Relaxed point defects in ZnBeGe2N4 (I-4)

Each is one defect in a periodic cell, named by the atoms that it adds and removes. Nearby atoms may have rearranged, and its site needn't be the most stable one. Unless it was free, the lattice is the bulk crystal's, which may come from another functional.

Re in place of one Ge atom (Be10Ge19N40ReZn10, charge +3), loosely relaxed in r2SCAN:
80
Lattice="4.3516 0 8.6477 -8.7032 4.3516 0 -4.3516 -8.7032 0" pbc="T T T"
Zn -13.043 -4.351 -0.001
Zn -4.354 -4.352 0.012
Zn -8.685 -4.349 0.001
Ge -6.541 -2.186 0.012
N -5.45 -7.519 1.17
N -7.598 -5.541 1.166
N -3.244 -5.541 1.171
N -9.813 -3.172 1.157
N -5.454 -3.167 1.161
N -1.099 -3.161 1.161
N -7.603 -1.186 1.161
N -3.251 -1.186 1.151
N -5.451 1.178 1.159
N -7.597 3.154 1.162
Be -4.422 -6.425 2.09
Ge -10.796 -4.416 2.101
Ge -6.516 -0.022 2.149
Ge -2.26 0.054 2.101
Be -8.632 2.074 2.081
Ge -6.539 -4.333 2.155
Ge -2.174 -4.348 2.161
Be -8.698 -2.173 2.165
Be -4.364 -2.175 2.162
Be -4.352 2.173 2.15
N -7.709 1.059 3.145
N -3.326 -7.69 3.203
N -5.342 -5.411 3.15
N -7.714 -3.275 3.159
N -3.35 -3.266 3.151
N -9.703 -1.078 3.153
N -5.342 -1.076 3.161
N -1.025 -1.024 3.191
N -3.368 1.075 3.176
N -5.335 3.269 3.178
Zn -6.567 -6.472 4.276
Ge -8.685 -4.345 4.327
Ge -4.357 -4.332 4.313
Zn -6.526 -2.177 4.323
Ge -8.691 -0.017 4.313
Ge -4.368 -0.011 4.33
Re -0.001 -0.003 4.325
Zn -6.487 2.115 4.277
Zn -2.115 -6.485 4.371
Zn -2.228 -2.217 4.372
N -7.624 -5.352 5.49
N -3.275 -5.334 5.466
N -9.759 -3.362 5.495
N -5.427 -3.367 5.484
N -1.073 -3.374 5.469
N -7.627 -0.991 5.484
N -3.293 -0.995 5.496
N 1.027 -1.024 5.451
N -5.432 0.993 5.493
N -1.025 1.02 5.457
Ge -4.295 -6.442 6.542
Be -6.534 -4.34 6.48
Be -2.175 -4.348 6.492
Ge -0.055 -2.264 6.547
Ge -8.683 -2.165 6.493
Ge -4.373 -2.189 6.495
Be -6.527 -0.012 6.484
Ge -4.353 2.175 6.478
Be -2.275 -0.072 6.556
Be 2.277 0.074 6.557
N -5.538 -5.45 7.488
N -1.176 -5.449 7.48
N -7.523 -3.252 7.488
N 1.192 -3.251 7.493
N -3.17 -3.249 7.482
N -5.539 -1.104 7.488
N -1.189 -1.108 7.475
N 3.171 -1.097 7.477
N -3.171 1.099 7.475
N 1.192 1.107 7.479
Ge -2.164 -6.505 8.646
Ge -6.534 -2.176 8.639
Ge 2.188 -2.17 8.644
Zn -4.355 -0.015 8.645
Zn -0.01 0.005 8.633
Ge -2.167 2.152 8.636

Re in place of one Ge atom (Be10Ge19N40ReZn10, charge +1, atomic moments summing to 1.9 μB), loosely relaxed in r2SCAN:
80
Lattice="4.3516 0 8.6477 -8.7032 4.3516 0 -4.3516 -8.7032 0" pbc="T T T"
Ge -6.481 -6.508 0.035
Zn -8.694 -4.335 0.02
Zn -4.342 -4.344 0.006
Ge -6.53 -2.174 0.001
Zn -8.71 -0.006 0
Zn -4.368 -0.014 0.016
Ge -6.572 2.162 0.036
N -5.439 -7.525 1.179
N -7.598 -5.537 1.163
N -3.246 -5.537 1.166
N -9.813 -3.169 1.159
N -5.458 -3.167 1.159
N -1.107 -3.171 1.157
N -7.6 -1.184 1.162
N -3.242 -1.176 1.151
N -5.46 1.183 1.163
N -7.619 3.172 1.181
Be -4.343 -6.522 2.166
Ge -10.879 -4.351 2.159
Ge -6.531 -4.341 2.16
Ge -2.176 -4.35 2.155
Be -8.704 -2.172 2.16
Be -4.357 -2.164 2.152
Be -0.013 -2.189 2.16
Ge -6.534 -0.005 2.167
Ge -2.179 -0.002 2.158
Be -4.358 2.179 2.164
N -3.353 -3.26 3.14
N -1.004 -1.087 3.148
N -3.357 -7.629 3.164
N -5.346 -5.418 3.16
N -7.712 -3.276 3.158
N -9.704 -1.067 3.163
N -5.346 -1.07 3.158
N -7.712 1.073 3.158
N -3.355 1.07 3.16
N -5.349 3.282 3.159
Zn -6.542 -6.514 4.303
Zn -2.156 -6.54 4.309
Ge -8.702 -4.351 4.317
Ge -4.364 -4.305 4.283
Ge 0.001 -4.349 4.322
Zn -6.534 -2.168 4.32
Zn -2.177 -2.176 4.327
Ge -4.354 -0.001 4.321
Ge 0.016 -0.043 4.286
Zn -6.522 2.168 4.32
N -7.631 -5.342 5.484
N -3.258 -5.3 5.457
N -9.772 -3.364 5.487
N -5.427 -3.359 5.484
N -1.064 -3.351 5.486
N -7.635 -0.991 5.483
N -3.291 -1.002 5.484
N 1.074 -0.994 5.485
N -1.095 0.946 5.456
N -5.423 0.988 5.485
Re -4.358 -6.524 6.486
Ge -0.002 -6.52 6.48
Be -6.568 -4.313 6.469
Be -2.14 -4.312 6.505
Ge -4.361 -2.175 6.489
Ge 0.003 -2.174 6.49
Be -6.532 0.002 6.484
Be -2.218 -0.034 6.501
Be 2.212 -0.036 6.465
Ge -4.353 2.17 6.475
N -5.586 -5.427 7.514
N -1.179 -5.446 7.483
N -7.534 -3.237 7.486
N -3.172 -3.246 7.484
N 1.182 -3.244 7.485
N -5.538 -1.103 7.483
N -1.188 -1.101 7.481
N 3.18 -1.11 7.481
N -3.173 1.102 7.484
N 1.229 1.088 7.512
Ge -6.531 -2.172 8.645
Ge 2.179 -2.176 8.642
Zn -4.352 4.351 8.646

Re in place of one Ge atom (Be10Ge19N40ReZn10, charge -1), loosely relaxed in r2SCAN:
80
Lattice="4.3516 0 8.6477 -8.7032 4.3516 0 -4.3516 -8.7032 0" pbc="T T T"
Ge -6.508 -6.518 0.002
Zn -8.721 -4.358 0.023
Zn -13.007 -4.329 0.021
Ge -6.578 -2.198 0.035
Ge -6.527 2.172 0.008
N -5.443 -7.51 1.145
N -3.263 -5.495 1.114
N -1.148 -3.167 1.105
N -7.582 -5.534 1.158
N -9.811 -3.154 1.156
N -5.466 -3.17 1.169
N -7.637 -1.184 1.19
N -3.242 -1.177 1.158
N -5.454 1.175 1.167
N -7.595 3.152 1.164
Ge -2.195 -4.343 2.136
Ge -2.127 -0.006 2.146
Be -8.724 2.149 2.106
Be -4.327 2.188 2.147
Be -4.34 -6.529 2.152
Ge -6.518 -4.357 2.169
Ge -10.918 -4.317 2.165
Be -8.729 -2.168 2.167
Be -4.356 -2.169 2.151
Ge -6.538 -0.01 2.157
N -3.421 -7.612 3.099
N -3.38 -3.281 3.143
N -9.727 -1.075 3.139
N -0.968 -1.14 3.104
N -5.302 3.307 3.105
N -5.348 -5.428 3.166
N -7.694 -3.267 3.151
N -5.34 -1.063 3.157
N -7.733 1.066 3.153
N -3.313 1.061 3.162
Zn -6.441 2.107 4.221
Zn -2.233 -6.576 4.292
Ge -4.35 -4.362 4.321
Ge -0.054 -4.36 4.318
Ge -8.681 -4.339 4.31
Zn -6.522 -2.165 4.321
Zn -2.182 -2.188 4.302
Ge -4.321 -0.007 4.317
Zn -2.106 2.125 4.351
Re 0.128 -0.343 4.6
N 1.678 -0.711 5.308
N -7.611 -5.352 5.471
N -3.311 -5.383 5.483
N -1.221 -3.504 5.47
N -5.423 -3.363 5.48
N -9.664 -3.26 5.473
N -3.283 -1.008 5.491
N -7.604 -0.94 5.461
N -5.392 1.003 5.469
N -1.082 0.933 5.608
Ge -0.247 -2.108 6.338
Be -6.555 0.073 6.447
Ge -4.363 -6.539 6.499
Be -2.225 -4.412 6.48
Be -6.521 -4.347 6.484
Ge -4.364 -2.177 6.487
Ge -8.642 -2.108 6.49
Be 2.375 0.146 6.547
Ge -4.343 2.197 6.483
Be -2.21 -0.01 6.556
N 1.113 -3.14 7.37
N -5.539 -5.455 7.499
N -1.175 -5.449 7.487
N -3.206 -3.264 7.497
N -7.496 -3.225 7.483
N -5.544 -1.077 7.461
N 3.224 -1.068 7.509
N -3.197 1.121 7.502
N 1.208 1.106 7.494
N -1.288 -1.097 7.577
Zn 0.004 -4.279 8.588
Ge -6.515 -2.149 8.647
Ge 2.133 -2.148 8.581
Zn -4.364 0.002 8.644
Zn -0.006 -0.019 8.633

Re in place of one Ge atom (Be10Ge19N40ReZn10, charge -3), loosely relaxed in r2SCAN:
80
Lattice="4.3516 0 8.6477 -8.7032 4.3516 0 -4.3516 -8.7032 0" pbc="T T T"
Ge -6.513 -6.514 0.004
Zn -8.76 -4.375 0.015
Ge -10.858 -2.176 0.048
Zn -8.728 0.009 0.001
Zn -4.299 -8.666 0.068
N -7.585 -5.523 1.143
N -3.273 -5.495 1.126
N -1.156 -3.175 1.127
N -5.463 1.162 1.136
N -5.464 -7.504 1.169
N -9.833 -3.204 1.197
N -5.475 -3.164 1.155
N -7.645 -1.217 1.154
N -3.269 -1.174 1.15
N -7.606 3.132 1.162
Be -4.357 -2.169 2.145
Ge -6.542 -0.04 2.116
Be -4.32 2.187 2.133
Be -4.355 -6.522 2.179
Ge -6.544 -4.34 2.164
Ge -2.203 -4.346 2.151
Be -8.749 -2.197 2.164
Be -0.039 -2.151 2.166
Ge -2.136 -0.029 2.199
Ge -11.003 -4.396 2.292
N -3.405 -7.526 3.125
N -9.724 -1.074 3.145
N -5.345 -1.071 3.146
N -0.998 -1.106 3.134
N -7.739 1 3.094
N -3.361 1.074 3.137
N -5.228 3.284 3.079
N -5.383 -5.408 3.165
N -7.708 -3.254 3.163
N -3.396 -3.289 3.152
Zn -6.499 2.099 4.139
Zn -2.219 -6.548 4.331
Ge -4.367 -4.369 4.328
Ge -8.706 -4.339 4.326
Ge -0.047 -4.347 4.313
Zn -6.529 -2.158 4.318
Zn -2.163 -2.158 4.288
Ge -4.337 0.004 4.308
Zn -2.147 2.121 4.336
Re 0.438 -0.334 4.627
N 1.971 -0.727 5.34
N -3.337 -5.378 5.5
N -7.637 -5.333 5.489
N -1.205 -3.477 5.474
N -5.447 -3.364 5.483
N -9.621 -3.191 5.492
N -3.312 -1.021 5.477
N -7.584 -0.913 5.465
N -1.166 0.916 5.506
N -5.413 1.007 5.457
Ge -0.148 -2.074 6.286
Ge -4.398 -6.64 6.42
Be -6.532 -4.365 6.492
Be -2.232 -4.402 6.47
Ge -4.381 -2.18 6.485
Ge -8.605 -2.075 6.512
Be -2.216 0.001 6.485
Be -6.547 0.087 6.451
Ge -4.377 2.21 6.481
Be 2.411 0.178 6.579
N 1.134 -3.149 7.389
N -5.538 -5.483 7.472
N -1.17 -5.435 7.493
N -3.22 -3.276 7.483
N -7.491 -3.222 7.507
N -5.557 -1.093 7.48
N -1.282 -1.108 7.516
N -3.222 1.112 7.486
N 1.209 1.112 7.497
N 3.241 -1.06 7.576
Zn 0.014 -4.273 8.596
Ge -2.221 -2.201 8.639
Ge 2.135 -2.146 8.61
Zn -0.011 -0.031 8.6
Ge -2.194 2.17 8.636

Re in place of one Ge atom (Be10Ge19N40ReZn10, charge -2, atomic moments summing to 0.8 μB), loosely relaxed in r2SCAN:
80
Lattice="4.3516 0 8.6477 -8.7032 4.3516 0 -4.3516 -8.7032 0" pbc="T T T"
Ge -6.514 -6.519 0.001
Zn -8.734 -4.37 0.006
Ge -10.862 -2.151 0.012
Ge -6.578 -2.198 0.013
Zn -8.722 0.009 0.003
Ge -6.537 2.172 0.001
Zn -13.002 -4.318 0.054
N -7.587 -5.529 1.147
N -3.266 -5.498 1.122
N -1.153 -3.169 1.121
N -3.265 -1.178 1.149
N -5.458 -7.507 1.158
N -9.807 -3.164 1.158
N -5.474 -3.169 1.16
N -7.64 -1.196 1.175
N -5.46 1.17 1.153
N -7.592 3.148 1.172
Ge -2.199 -4.344 2.147
Be -4.361 -2.171 2.147
Be -0.039 -2.166 2.145
Ge -6.542 -0.02 2.141
Be -4.331 2.187 2.136
Be -4.346 -6.536 2.167
Ge -6.531 -4.353 2.163
Ge -10.923 -4.331 2.186
Be -8.731 -2.173 2.165
Ge -2.145 -0.017 2.171
N -3.397 -7.595 3.106
N -3.393 -3.288 3.147
N -9.726 -1.077 3.145
N -1.007 -1.113 3.119
N -7.738 1.043 3.128
N -3.349 1.074 3.147
N -5.28 3.304 3.091
N -5.363 -5.423 3.162
N -7.698 -3.263 3.153
N -5.347 -1.066 3.151
Zn -6.462 2.1 4.189
Zn -2.227 -6.572 4.316
Ge -4.361 -4.369 4.324
Ge -0.052 -4.352 4.318
Ge -8.692 -4.335 4.316
Zn -6.527 -2.162 4.319
Zn -2.174 -2.174 4.294
Ge -4.331 -0.001 4.311
Zn -2.132 2.123 4.339
Re 0.306 -0.362 4.624
N 1.848 -0.735 5.352
N -3.327 -5.386 5.489
N -7.628 -5.342 5.477
N -1.216 -3.491 5.474
N -5.437 -3.364 5.48
N -9.638 -3.229 5.488
N -3.301 -1.015 5.481
N -7.594 -0.926 5.463
N -1.139 0.927 5.543
N -5.398 1.004 5.467
Ge -0.2 -2.091 6.322
Ge -4.39 -6.595 6.457
Be -6.528 -4.355 6.486
Be -2.23 -4.41 6.474
Ge -4.372 -2.178 6.482
Ge -8.623 -2.09 6.501
Be -2.218 -0.003 6.516
Be -6.549 0.082 6.451
Ge -4.356 2.201 6.486
Be 2.413 0.156 6.576
N 1.125 -3.148 7.385
N -5.541 -5.47 7.484
N -1.173 -5.443 7.49
N -3.214 -3.268 7.488
N -7.492 -3.222 7.496
N -5.546 -1.079 7.467
N -1.294 -1.098 7.549
N -3.208 1.116 7.499
N 1.207 1.105 7.492
N 3.248 -1.067 7.557
Zn 0.008 -4.278 8.594
Ge 2.134 -2.146 8.598
Zn -0.013 -0.025 8.613

Re in place of one Ge atom (Be10Ge19N40ReZn10, atomic moments summing to 0.9 μB), loosely relaxed in r2SCAN:
80
Lattice="4.3516 0 8.6477 -8.7032 4.3516 0 -4.3516 -8.7032 0" pbc="T T T"
Zn -4.347 -8.691 0.007
Zn -4.365 -4.349 0.002
Ge -6.542 -2.178 0.006
N -5.469 -7.501 1.142
N -3.246 -5.522 1.141
N -1.112 -3.183 1.146
N -9.787 -3.143 1.133
N -3.281 -1.192 1.124
N -7.596 3.164 1.148
N -7.605 -5.527 1.165
N -5.471 -3.172 1.165
N -7.603 -1.179 1.168
N -5.458 1.188 1.156
Be -4.364 -6.497 2.117
Ge -10.851 -4.346 2.112
Ge -2.218 0.009 2.107
Be -8.702 2.154 2.113
Ge -6.54 -4.348 2.169
Ge -2.184 -4.349 2.155
Be -8.71 -2.164 2.158
Be -4.366 -2.17 2.15
Ge -6.529 0.008 2.157
Be -4.359 2.183 2.159
N -1.028 -1.097 3.049
N -3.342 -7.593 3.055
N -5.351 -5.422 3.158
N -7.72 -3.273 3.161
N -3.363 -3.272 3.152
N -9.708 -1.067 3.16
N -5.35 -1.064 3.157
N -7.714 1.083 3.152
N -3.362 1.081 3.153
N -5.354 3.287 3.157
Zn -2.195 -6.535 4.312
Ge -8.711 -4.347 4.323
Ge -4.355 -4.348 4.314
Ge -0.005 -4.343 4.314
Zn -6.531 -2.17 4.319
Zn -2.167 -2.159 4.305
Ge -4.353 0.007 4.317
Re -0.005 -0.002 4.322
Zn -6.545 2.197 4.328
Zn -2.169 2.165 4.331
N -7.638 -5.343 5.483
N -3.284 -5.34 5.477
N -9.783 -3.355 5.487
N -5.427 -3.359 5.478
N -1.076 -3.352 5.476
N -7.638 -0.986 5.476
N -3.282 -0.989 5.477
N -5.428 1 5.478
N 1.102 -1.012 5.592
N -1.115 1.017 5.588
Ge -4.358 -6.486 6.516
Ge -0.008 -6.515 6.477
Be -6.538 -4.339 6.485
Be -2.182 -4.34 6.472
Ge -4.354 -2.176 6.471
Ge -0.011 -2.207 6.523
Be -6.533 0.003 6.478
Be -2.213 -0.007 6.519
Be 2.196 0.018 6.528
Ge -4.359 2.18 6.485
N -5.547 -5.42 7.504
N -1.189 -5.437 7.469
N 1.187 -3.274 7.497
N -7.531 -3.233 7.477
N -3.172 -3.242 7.474
N -5.531 -1.099 7.464
N -1.204 -1.113 7.491
N 3.18 -1.101 7.501
N -3.188 1.11 7.495
N 1.183 1.127 7.492
Ge -2.179 -6.502 8.64
Zn -4.341 -4.338 8.647
Ge -6.526 -2.161 8.629
Ge 2.173 -2.183 8.641
Zn -4.356 -0.007 8.643
Zn -0.016 0.012 8.62
Ge -2.179 2.18 8.641

Re in place of one Ge atom (Be10Ge19N40ReZn10, charge +2, atomic moments summing to 1 μB), loosely relaxed in r2SCAN:
80
Lattice="4.3516 0 8.6477 -8.7032 4.3516 0 -4.3516 -8.7032 0" pbc="T T T"
Zn -4.353 -4.355 0.004
Ge -6.533 -2.182 0.004
N -9.796 -3.164 1.147
N -3.255 -1.187 1.14
N -5.454 -7.517 1.159
N -7.592 -5.538 1.163
N -3.242 -5.538 1.157
N -5.452 -3.168 1.158
N -1.098 -3.17 1.155
N -7.596 -1.185 1.16
N -5.449 1.181 1.158
N -7.593 3.157 1.157
Be -4.387 -6.464 2.107
Ge -10.808 -4.392 2.101
Ge -6.517 -0.012 2.15
Ge -2.241 0.037 2.104
Be -8.66 2.11 2.103
Ge -2.173 -4.352 2.151
Ge -6.529 -4.34 2.154
Be -8.696 -2.174 2.157
Be -4.359 -2.172 2.155
Be -4.348 2.176 2.153
N -3.345 -7.663 3.13
N -3.345 -3.268 3.148
N -1.005 -1.048 3.124
N -7.708 1.066 3.148
N -5.334 -5.415 3.151
N -7.707 -3.277 3.156
N -9.704 -1.08 3.153
N -5.341 -1.071 3.158
N -3.359 1.079 3.168
N -5.336 3.274 3.168
Zn -6.54 -6.493 4.291
Zn -2.138 -6.51 4.345
Ge -8.684 -4.348 4.321
Ge -4.349 -4.334 4.312
Zn -6.522 -2.176 4.321
Zn -2.203 -2.196 4.344
Ge -8.694 -0.014 4.311
Ge -4.36 -0.003 4.323
Re -0.002 -0.004 4.321
Zn -6.501 2.142 4.29
N -7.618 -5.353 5.484
N -3.273 -5.342 5.465
N -9.763 -3.366 5.485
N -5.419 -3.364 5.481
N -1.07 -3.366 5.466
N -7.627 -0.992 5.479
N -3.283 -0.99 5.485
N 1.058 -1 5.511
N -5.428 0.999 5.486
N -1.049 0.999 5.518
Ge -4.314 -6.459 6.532
Be -6.527 -4.34 6.482
Be -2.173 -4.347 6.48
Ge -8.689 -2.169 6.482
Ge -4.359 -2.183 6.484
Ge -0.032 -2.244 6.53
Be -6.526 -0.007 6.481
Be -2.236 -0.041 6.529
Be 2.241 0.043 6.53
Ge -4.348 2.176 6.481
N -5.535 -5.441 7.492
N -1.176 -5.45 7.472
N 1.193 -3.257 7.49
N -7.521 -3.247 7.482
N -3.164 -3.247 7.475
N -5.531 -1.103 7.477
N -1.185 -1.11 7.475
N 3.177 -1.1 7.481
N -3.169 1.103 7.48
N 1.193 1.111 7.479
Ge -2.164 -6.507 8.641
Zn -8.69 -4.349 8.645
Zn -4.329 -4.345 8.646
Ge -6.524 -2.174 8.634
Ge 2.187 -2.177 8.641
Zn -4.348 -0.01 8.642
Zn -0.008 0.007 8.629
Ge -2.165 2.162 8.637
